Relaxed surfaces of Pb2Si2O7 (C2)

Miller indices refer to the conventional cell with roughly a = 7.0 Å, b = 9.1 Å, c = 4.8 Å, beta = 101.0°. A slab's termination, or an adsorbate's site, needn't be the most stable one. Unless it was free, the lattice is the bulk crystal's, which may come from another functional.

A (010) slab (21 O, 6 Pb and 6 Si atoms), relaxed in r2SCAN with the first 11 atoms held:
33
Lattice="4.6863 0 0 1.1952 7.0178 0 0 0 26.8838" pbc="T T F"
Pb 0.598 3.509 11.673
O 3.797 1.37 12.222
O 2.084 5.648 12.222
O 1.715 2.538 13.536
O 4.166 4.479 13.536
Si 2.943 1.477 13.611
Si 2.938 5.541 13.611
O 2.343 0 14.037
O 3.884 1.94 14.868
O 1.997 5.078 14.868
Pb 0.598 3.509 15.21
Pb 0 0 7.271
O 1.592 1.75 7.751
O 4.289 5.268 7.751
O 3.68 0.97 9.125
Si 2.37 1.972 9.117
Si 3.512 5.046 9.117
O 2.201 6.048 9.125
O 2.941 3.509 9.422
O 1.484 1.591 10.477
O 4.397 5.426 10.477
Pb 0 0 10.758
Pb 0 0 16.158
O 1.367 1.921 16.5
O 4.515 5.097 16.5
O 2.941 3.509 17.743
O 3.536 0.901 17.779
O 2.345 6.116 17.779
Si 2.319 2.019 17.884
Si 3.562 4.999 17.884
O 1.528 1.717 19.215
O 4.354 5.301 19.215
Pb 0 0 19.681

A (001) slab (42 O, 12 Pb and 12 Si atoms), relaxed in r2SCAN with the first 26 atoms held:
66
Lattice="7.1188 0 0 0 8.927 0 0 0 28.2794" pbc="T T F"
Pb 2.773 1.948 11.83
Pb 6.332 2.874 11.83
Pb 6.332 6.411 11.83
Pb 2.773 7.338 11.83
O 0.414 1.399 12.936
O 4.55 3.216 12.946
O 3.973 5.863 12.936
O 0.991 7.68 12.946
O 3.542 0.085 13.094
O 7.101 4.549 13.094
Si 0.376 0.01 13.796
Si 3.936 4.474 13.796
O 2.379 4.048 14.14
O 5.939 8.511 14.14
Si 4.382 0.01 14.483
Si 0.823 4.474 14.483
O 1.217 0.085 15.185
O 4.776 4.549 15.185
O 4.344 1.399 15.343
O 0.208 3.216 15.333
O 0.785 5.863 15.343
O 3.767 7.68 15.333
Pb 1.986 1.948 16.45
Pb 5.545 2.874 16.45
Pb 5.545 6.411 16.45
Pb 1.986 7.338 16.45
Pb 6.119 1.691 7.228
Pb 0.151 6.238 7.422
O 5.105 3.35 8.15
O 4.932 0.303 8.464
O 1.234 7.766 8.541
O 1.12 4.656 8.56
O 5.439 5.99 8.612
O 0.609 1.494 8.731
Si 4.977 4.552 9.165
Si 0.912 0.11 9.455
O 3.49 4.555 9.871
Si 5.15 0.087 10.012
Si 1.878 4.646 9.95
O 6.718 8.692 10.421
O 5.97 4.424 10.513
O 2.145 0.233 10.58
O 4.448 7.686 10.676
O 4.833 1.485 10.908
O 1.394 3.311 10.875
O 1.506 5.949 10.894
O 6.812 1.485 17.385
O 3.485 5.949 17.372
O 6.924 7.774 17.405
O 3.87 3.222 17.603
O 6.173 4.696 17.699
O 2.347 8.888 17.766
O 1.6 4.228 17.858
Si 6.44 0.182 18.329
Si 3.168 4.55 18.267
O 4.828 0.092 18.408
Si 0.287 4.573 18.824
Si 3.341 0.088 19.115
O 0.59 5.958 19.549
O 0.079 0.193 19.72
O 2.879 1.527 19.667
O 7.084 3.303 19.739
O 3.386 4.767 19.816
O 3.213 7.814 20.129
Pb 1.048 1.774 20.857
Pb 2.199 6.155 21.051

A (110) slab (14 O, 4 Pb and 4 Si atoms), relaxed in r2SCAN with the first 9 atoms held:
22
Lattice="4.6863 0 0 0.5976 5.6776 0 0 0 24.2814" pbc="T T F"
Si 2.341 4.757 10.413
Pb 4.686 1.978 10.813
O 3.569 4.042 11.201
O 1.4 5.459 11.554
O 1.118 2.842 12.727
O 3.2 1.087 12.834
Pb 4.686 4.758 12.999
Si 2.346 2.245 13.608
O 3.287 3.52 14.021
O 1.923 1.396 6.984
O 3.995 4.959 7.291
Pb 0.809 3.26 7.508
Si 2.973 0.687 8
O 4.123 1.774 8.409
O 2.256 0.314 9.469
O 1.528 3.617 9.58
O 1.801 1.597 14.994
O 0.561 5.242 14.979
Si 0.855 0.634 15.922
Pb 3.855 3.772 16.368
O 4.593 1.604 16.791
O 2.256 5.293 16.891
